Relaxed structures from a DFT study of the reaction As (adatom) + Si (top layer) → As (top layer) + Si (adatom) (incorporation of an adatom) on clean Si(001)-2×1, strained by +1.5% in its plane

They can include metastable forms and reference structures, such as a clean host or a free molecule. Learned potentials proposed many of the starting structures, and made any amorphous part.

A slab (AsH32Si112, net moment 1 μB), relaxed in r2SCAN+rVV10 with the first 64 atoms held:
145
Lattice="15.6054 0 0 0 15.6054 0 0 0 22.5" pbc="T T F"
H 1.951 0.807 6
H 5.852 0.807 6
H 9.753 0.807 6
H 13.655 0.807 6
H 1.951 3.094 6
H 5.852 3.094 6
H 9.753 3.094 6
H 13.655 3.094 6
H 1.951 4.708 6
H 5.852 4.708 6
H 9.753 4.708 6
H 13.655 4.708 6
H 1.951 6.996 6
H 5.852 6.996 6
H 9.753 6.996 6
H 13.655 6.996 6
H 1.951 8.61 6
H 5.852 8.61 6
H 9.753 8.61 6
H 13.655 8.61 6
H 1.951 10.897 6
H 5.852 10.897 6
H 9.753 10.897 6
H 13.655 10.897 6
H 1.951 12.511 6
H 5.852 12.511 6
H 9.753 12.511 6
H 13.655 12.511 6
H 1.951 14.798 6
H 5.852 14.798 6
H 9.753 14.798 6
H 13.655 14.798 6
Si 1.951 1.951 6.955
Si 5.852 1.951 6.955
Si 9.753 1.951 6.955
Si 13.655 1.951 6.955
Si 1.951 5.852 6.955
Si 5.852 5.852 6.955
Si 9.753 5.852 6.955
Si 13.655 5.852 6.955
Si 1.951 9.753 6.955
Si 5.852 9.753 6.955
Si 9.753 9.753 6.955
Si 13.655 9.753 6.955
Si 1.951 13.655 6.955
Si 5.852 13.655 6.955
Si 9.753 13.655 6.955
Si 13.655 13.655 6.955
Si 0 1.951 8.3
Si 3.901 1.951 8.3
Si 7.803 1.951 8.3
Si 11.704 1.951 8.3
Si 0 5.852 8.3
Si 3.901 5.852 8.3
Si 7.803 5.852 8.3
Si 11.704 5.852 8.3
Si 0 9.753 8.3
Si 3.901 9.753 8.3
Si 7.803 9.753 8.3
Si 11.704 9.753 8.3
Si 0 13.655 8.3
Si 3.901 13.655 8.3
Si 7.803 13.655 8.3
Si 11.704 13.655 8.3
Si 7.75 0.002 9.635
Si 7.784 3.9 9.645
Si 3.926 7.8 9.639
Si 7.761 7.799 9.63
Si 11.721 7.792 9.616
Si 15.567 7.804 9.64
Si 3.952 11.705 9.643
Si 7.788 11.707 9.637
Si 11.736 11.716 9.623
Si 15.588 11.705 9.638
Si 3.94 3.909 9.659
Si 11.761 3.903 9.651
Si 15.588 3.905 9.652
Si 3.906 15.599 9.658
Si 11.73 15.602 9.653
Si 15.554 15.6 9.65
Si 9.727 0.002 10.884
Si 1.957 3.922 10.931
Si 9.775 3.891 10.897
Si 1.945 7.802 10.9
Si 9.745 7.8 10.869
Si 1.972 11.703 10.896
Si 9.771 11.717 10.893
Si 1.913 15.577 10.928
Si 13.622 7.777 11.036
Si 13.649 11.74 11.034
Si 5.834 0.007 11.077
Si 5.875 3.897 11.088
Si 13.685 3.905 11.103
Si 5.848 7.791 11.06
Si 5.884 11.712 11.071
Si 13.645 15.594 11.107
Si 1.935 1.946 12.206
Si 9.746 1.942 12.2
Si 9.782 5.859 12.171
Si 9.795 9.747 12.162
Si 2.024 9.754 12.187
Si 9.751 13.665 12.197
Si 1.952 5.887 12.253
Si 13.586 9.76 12.327
Si 1.908 13.615 12.251
Si 5.91 9.744 12.432
Si 5.855 1.947 12.49
Si 13.659 1.946 12.495
Si 5.858 5.855 12.474
Si 13.663 5.872 12.496
Si 13.672 13.637 12.514
Si 5.885 13.664 12.467
Si 0.033 9.769 13.453
Si 7.97 9.688 13.644
Si 7.916 1.84 13.727
Si 0.113 1.851 13.736
Si 3.781 2.035 13.708
Si 11.589 2.034 13.712
Si 3.805 5.797 13.72
Si 11.585 5.758 13.692
Si 7.949 5.918 13.654
Si 3.879 9.748 13.664
Si 11.607 9.849 13.674
Si 3.826 13.618 13.686
Si 11.592 13.567 13.708
Si 7.927 13.767 13.727
Si 0.097 5.995 13.793
Si 0.115 13.612 13.813
Si 2.877 0.003 14.449
Si 8.813 3.883 14.428
Si 8.829 11.723 14.419
Si 10.698 15.602 14.437
Si 0.997 3.918 14.464
Si 10.898 7.81 14.565
Si 3.218 7.809 14.779
Si 3.163 11.667 14.804
Si 0.854 7.996 14.912
Si 0.79 11.555 14.899
Si 3.222 3.91 15.048
Si 11.033 3.899 15.086
As 8.536 7.808 15.083
Si 11.051 11.698 15.077
Si 0.667 15.569 15.095
Si 8.473 0.001 15.151
Si 15.153 9.747 15.821

A slab (AsH32Si112, net moment 1 μB), relaxed in r2SCAN+rVV10 with the first 64 atoms held:
145
Lattice="15.6054 0 0 0 15.6054 0 0 0 22.5" pbc="T T F"
H 1.951 0.807 6
H 5.852 0.807 6
H 9.753 0.807 6
H 13.655 0.807 6
H 1.951 3.094 6
H 5.852 3.094 6
H 9.753 3.094 6
H 13.655 3.094 6
H 1.951 4.708 6
H 5.852 4.708 6
H 9.753 4.708 6
H 13.655 4.708 6
H 1.951 6.996 6
H 5.852 6.996 6
H 9.753 6.996 6
H 13.655 6.996 6
H 1.951 8.61 6
H 5.852 8.61 6
H 9.753 8.61 6
H 13.655 8.61 6
H 1.951 10.897 6
H 5.852 10.897 6
H 9.753 10.897 6
H 13.655 10.897 6
H 1.951 12.511 6
H 5.852 12.511 6
H 9.753 12.511 6
H 13.655 12.511 6
H 1.951 14.798 6
H 5.852 14.798 6
H 9.753 14.798 6
H 13.655 14.798 6
Si 1.951 1.951 6.955
Si 5.852 1.951 6.955
Si 9.753 1.951 6.955
Si 13.655 1.951 6.955
Si 1.951 5.852 6.955
Si 5.852 5.852 6.955
Si 9.753 5.852 6.955
Si 13.655 5.852 6.955
Si 1.951 9.753 6.955
Si 5.852 9.753 6.955
Si 9.753 9.753 6.955
Si 13.655 9.753 6.955
Si 1.951 13.655 6.955
Si 5.852 13.655 6.955
Si 9.753 13.655 6.955
Si 13.655 13.655 6.955
Si 0 1.951 8.3
Si 3.901 1.951 8.3
Si 7.803 1.951 8.3
Si 11.704 1.951 8.3
Si 0 5.852 8.3
Si 3.901 5.852 8.3
Si 7.803 5.852 8.3
Si 11.704 5.852 8.3
Si 0 9.753 8.3
Si 3.901 9.753 8.3
Si 7.803 9.753 8.3
Si 11.704 9.753 8.3
Si 0 13.655 8.3
Si 3.901 13.655 8.3
Si 7.803 13.655 8.3
Si 11.704 13.655 8.3
Si 3.953 0.004 9.629
Si 7.778 0.003 9.64
Si 11.745 0 9.641
Si 15.599 0.011 9.628
Si 3.926 3.904 9.649
Si 15.54 3.898 9.644
Si 3.954 7.801 9.63
Si 11.756 7.808 9.646
Si 3.922 11.7 9.64
Si 7.755 11.701 9.646
Si 11.722 11.703 9.636
Si 15.567 11.693 9.616
Si 7.768 3.895 9.666
Si 11.715 3.897 9.656
Si 7.791 7.809 9.651
Si 15.578 7.807 9.654
Si 1.98 0.002 10.878
Si 9.76 0.001 10.897
Si 1.92 3.903 10.878
Si 9.747 3.883 10.95
Si 1.979 7.802 10.88
Si 9.785 7.83 10.908
Si 1.924 11.701 10.876
Si 9.739 11.7 10.898
Si 13.69 0.026 11.043
Si 13.658 11.675 11.03
Si 5.858 0.01 11.068
Si 5.837 3.908 11.101
Si 13.62 3.892 11.099
Si 5.863 7.796 11.071
Si 13.661 7.816 11.107
Si 5.828 11.692 11.081
Si 1.942 1.953 12.186
Si 1.951 5.852 12.188
Si 9.752 5.874 12.195
Si 1.948 9.753 12.187
Si 9.778 9.78 12.231
Si 1.931 13.653 12.179
Si 9.68 13.653 12.178
Si 9.751 1.909 12.266
Si 13.722 13.647 12.336
Si 5.79 13.66 12.44
Si 5.832 1.948 12.483
Si 13.646 1.933 12.506
Si 5.86 5.869 12.497
Si 13.66 5.853 12.486
Si 5.837 9.732 12.473
Si 13.643 9.778 12.508
Si 11.662 13.649 13.459
Si 3.77 1.842 13.715
Si 7.885 1.99 13.726
Si 0.112 2.055 13.714
Si 0.118 5.749 13.717
Si 7.954 5.877 13.693
Si 11.589 5.901 13.706
Si 3.785 5.956 13.716
Si 3.779 9.646 13.717
Si 7.918 9.696 13.664
Si 0.114 9.865 13.714
Si 0.09 13.551 13.697
Si 7.831 13.644 13.651
Si 3.756 13.758 13.701
Si 11.601 1.804 13.806
Si 11.58 9.862 13.785
Si 2.902 3.901 14.44
Si 0.988 7.808 14.442
Si 2.889 11.702 14.431
Si 0.975 15.599 14.43
Si 10.687 3.871 14.477
Si 10.842 7.853 14.824
Si 8.492 11.693 14.774
Si 8.483 15.584 14.792
Si 10.853 11.87 14.909
Si 10.843 15.412 14.924
Si 8.462 3.933 14.958
Si 0.672 3.901 15.133
Si 3.214 7.801 15.128
As 8.419 7.811 15.101
Si 0.657 11.715 15.126
Si 3.204 15.598 15.127
Si 12.14 13.641 15.824

A slab (AsH32Si112, net moment 1 μB), relaxed in r2SCAN+rVV10 with the first 64 atoms held:
145
Lattice="15.6054 0 0 0 15.6054 0 0 0 22.5" pbc="T T F"
H 1.951 0.807 6
H 5.852 0.807 6
H 9.753 0.807 6
H 13.655 0.807 6
H 1.951 3.094 6
H 5.852 3.094 6
H 9.753 3.094 6
H 13.655 3.094 6
H 1.951 4.708 6
H 5.852 4.708 6
H 9.753 4.708 6
H 13.655 4.708 6
H 1.951 6.996 6
H 5.852 6.996 6
H 9.753 6.996 6
H 13.655 6.996 6
H 1.951 8.61 6
H 5.852 8.61 6
H 9.753 8.61 6
H 13.655 8.61 6
H 1.951 10.897 6
H 5.852 10.897 6
H 9.753 10.897 6
H 13.655 10.897 6
H 1.951 12.511 6
H 5.852 12.511 6
H 9.753 12.511 6
H 13.655 12.511 6
H 1.951 14.798 6
H 5.852 14.798 6
H 9.753 14.798 6
H 13.655 14.798 6
Si 1.951 1.951 6.955
Si 5.852 1.951 6.955
Si 9.753 1.951 6.955
Si 13.655 1.951 6.955
Si 1.951 5.852 6.955
Si 5.852 5.852 6.955
Si 9.753 5.852 6.955
Si 13.655 5.852 6.955
Si 1.951 9.753 6.955
Si 5.852 9.753 6.955
Si 9.753 9.753 6.955
Si 13.655 9.753 6.955
Si 1.951 13.655 6.955
Si 5.852 13.655 6.955
Si 9.753 13.655 6.955
Si 13.655 13.655 6.955
Si 0 1.951 8.3
Si 3.901 1.951 8.3
Si 7.803 1.951 8.3
Si 11.704 1.951 8.3
Si 0 5.852 8.3
Si 3.901 5.852 8.3
Si 7.803 5.852 8.3
Si 11.704 5.852 8.3
Si 0 9.753 8.3
Si 3.901 9.753 8.3
Si 7.803 9.753 8.3
Si 11.704 9.753 8.3
Si 0 13.655 8.3
Si 3.901 13.655 8.3
Si 7.803 13.655 8.3
Si 11.704 13.655 8.3
Si 3.917 0.002 9.639
Si 7.752 0 9.644
Si 11.718 -0.001 9.637
Si 15.564 0.012 9.615
Si 3.958 3.904 9.636
Si 3.918 7.802 9.642
Si 11.733 7.806 9.64
Si 15.542 7.805 9.642
Si 3.952 11.7 9.63
Si 7.774 11.702 9.639
Si 11.74 11.704 9.646
Si 15.597 11.693 9.627
Si 7.801 3.896 9.661
Si 11.746 3.898 9.661
Si 15.572 3.899 9.656
Si 7.768 7.811 9.655
Si 1.921 0.003 10.876
Si 1.977 3.902 10.878
Si 1.919 7.801 10.879
Si 9.763 7.826 10.906
Si 1.979 11.701 10.878
Si 9.751 11.705 10.903
Si 9.731 15.599 10.898
Si 13.658 0.031 11.03
Si 9.782 3.877 10.951
Si 13.689 11.676 11.044
Si 5.823 0.003 11.076
Si 5.874 3.909 11.08
Si 13.658 3.893 11.119
Si 5.83 7.802 11.081
Si 13.627 7.808 11.097
Si 5.858 11.693 11.069
Si 1.945 1.952 12.184
Si 1.951 5.851 12.187
Si 9.784 5.871 12.2
Si 1.948 9.751 12.187
Si 9.783 9.779 12.222
Si 1.93 13.655 12.179
Si 9.678 13.652 12.196
Si 9.784 1.902 12.258
Si 13.726 13.663 12.331
Si 5.787 13.646 12.446
Si 13.641 1.922 12.515
Si 5.822 1.958 12.469
Si 5.849 5.86 12.485
Si 13.65 5.863 12.501
Si 5.838 9.747 12.477
Si 13.647 9.762 12.501
Si 11.672 13.663 13.457
Si 0.115 1.839 13.713
Si 7.877 1.909 13.694
Si 3.77 2.058 13.716
Si 3.782 5.753 13.717
Si 11.579 5.827 13.73
Si 7.943 5.947 13.674
Si 0.118 5.956 13.716
Si 0.113 9.646 13.713
Si 7.928 9.706 13.656
Si 3.778 9.862 13.718
Si 3.753 13.549 13.703
Si 7.823 13.634 13.673
Si 0.09 13.755 13.696
Si 11.591 1.87 13.807
Si 11.589 9.856 13.772
Si 2.884 0 14.432
Si 0.992 3.897 14.44
Si 2.901 7.808 14.444
Si 0.975 11.706 14.43
Si 8.793 3.914 14.475
Si 10.884 7.834 14.791
Si 8.511 11.689 14.771
Si 8.528 15.556 14.816
Si 10.877 11.87 14.9
Si 10.904 15.437 14.914
Si 11.013 3.875 14.964
Si 3.221 3.905 15.13
Si 0.673 7.802 15.132
As 8.461 7.83 15.112
Si 3.205 11.711 15.128
Si 0.655 15.593 15.12
Si 12.159 13.635 15.822

A slab (AsH32Si112, net moment 1 μB), relaxed in r2SCAN+rVV10 with the first 64 atoms held:
145
Lattice="15.6054 0 0 0 15.6054 0 0 0 22.5" pbc="T T F"
H 1.951 0.807 6
H 5.852 0.807 6
H 9.753 0.807 6
H 13.655 0.807 6
H 1.951 3.094 6
H 5.852 3.094 6
H 9.753 3.094 6
H 13.655 3.094 6
H 1.951 4.708 6
H 5.852 4.708 6
H 9.753 4.708 6
H 13.655 4.708 6
H 1.951 6.996 6
H 5.852 6.996 6
H 9.753 6.996 6
H 13.655 6.996 6
H 1.951 8.61 6
H 5.852 8.61 6
H 9.753 8.61 6
H 13.655 8.61 6
H 1.951 10.897 6
H 5.852 10.897 6
H 9.753 10.897 6
H 13.655 10.897 6
H 1.951 12.511 6
H 5.852 12.511 6
H 9.753 12.511 6
H 13.655 12.511 6
H 1.951 14.798 6
H 5.852 14.798 6
H 9.753 14.798 6
H 13.655 14.798 6
Si 1.951 1.951 6.955
Si 5.852 1.951 6.955
Si 9.753 1.951 6.955
Si 13.655 1.951 6.955
Si 1.951 5.852 6.955
Si 5.852 5.852 6.955
Si 9.753 5.852 6.955
Si 13.655 5.852 6.955
Si 1.951 9.753 6.955
Si 5.852 9.753 6.955
Si 9.753 9.753 6.955
Si 13.655 9.753 6.955
Si 1.951 13.655 6.955
Si 5.852 13.655 6.955
Si 9.753 13.655 6.955
Si 13.655 13.655 6.955
Si 0 1.951 8.3
Si 3.901 1.951 8.3
Si 7.803 1.951 8.3
Si 11.704 1.951 8.3
Si 0 5.852 8.3
Si 3.901 5.852 8.3
Si 7.803 5.852 8.3
Si 11.704 5.852 8.3
Si 0 9.753 8.3
Si 3.901 9.753 8.3
Si 7.803 9.753 8.3
Si 11.704 9.753 8.3
Si 0 13.655 8.3
Si 3.901 13.655 8.3
Si 7.803 13.655 8.3
Si 11.704 13.655 8.3
Si 7.763 0 9.642
Si 3.941 3.913 9.616
Si 7.785 3.903 9.637
Si 11.752 3.904 9.646
Si 15.587 3.905 9.64
Si 7.758 7.798 9.65
Si 11.721 7.795 9.647
Si 15.555 7.803 9.631
Si 3.968 11.706 9.646
Si 15.581 11.703 9.649
Si 3.908 15.595 9.627
Si 11.73 15.604 9.638
Si 15.556 15.603 9.627
Si 3.93 7.799 9.651
Si 7.785 11.707 9.653
Si 11.729 11.711 9.669
Si 1.922 -0.001 10.877
Si 1.979 3.905 10.876
Si 9.769 3.903 10.9
Si 1.925 7.803 10.878
Si 9.736 7.776 10.91
Si 1.982 11.703 10.879
Si 9.75 15.602 10.897
Si 5.848 3.934 11.031
Si 9.745 11.724 10.951
Si 5.817 15.579 11.044
Si 13.681 3.91 11.081
Si 5.844 7.791 11.104
Si 13.644 7.805 11.07
Si 5.885 11.709 11.105
Si 13.667 11.702 11.097
Si 13.651 15.601 11.063
Si 9.821 1.948 12.18
Si 1.968 1.952 12.179
Si 9.734 5.824 12.232
Si 1.956 5.853 12.187
Si 9.746 9.734 12.198
Si 1.954 9.753 12.187
Si 1.956 13.654 12.185
Si 5.779 1.961 12.334
Si 9.729 13.695 12.266
Si 13.715 1.945 12.445
Si 5.864 5.834 12.508
Si 13.676 5.867 12.472
Si 5.855 9.745 12.496
Si 13.662 9.738 12.484
Si 5.856 13.672 12.506
Si 13.679 13.665 12.477
Si 7.836 1.974 13.455
Si 0.145 1.848 13.703
Si 11.671 1.952 13.656
Si 3.809 2.055 13.697
Si 3.788 5.743 13.715
Si 11.605 5.852 13.684
Si 0.126 5.959 13.717
Si 0.122 9.647 13.716
Si 7.937 9.674 13.696
Si 11.58 9.732 13.691
Si 3.786 9.853 13.718
Si 3.786 13.551 13.713
Si 11.62 13.677 13.705
Si 0.13 13.767 13.717
Si 7.935 5.798 13.766
Si 7.896 13.779 13.802
Si 2.924 0.006 14.431
Si 1.015 3.904 14.431
Si 2.91 7.797 14.445
Si 0.998 11.706 14.438
Si 8.626 11.708 14.693
Si 10.993 0.04 14.813
Si 10.99 3.88 14.787
Si 10.871 7.782 14.814
Si 10.914 11.707 14.761
Si 8.62 0.196 14.925
Si 8.619 3.765 14.901
Si 0.696 0.009 15.131
Si 3.245 3.892 15.125
Si 0.681 7.803 15.135
As 8.442 7.765 15.133
Si 3.226 11.704 15.128
Si 7.344 1.983 15.824
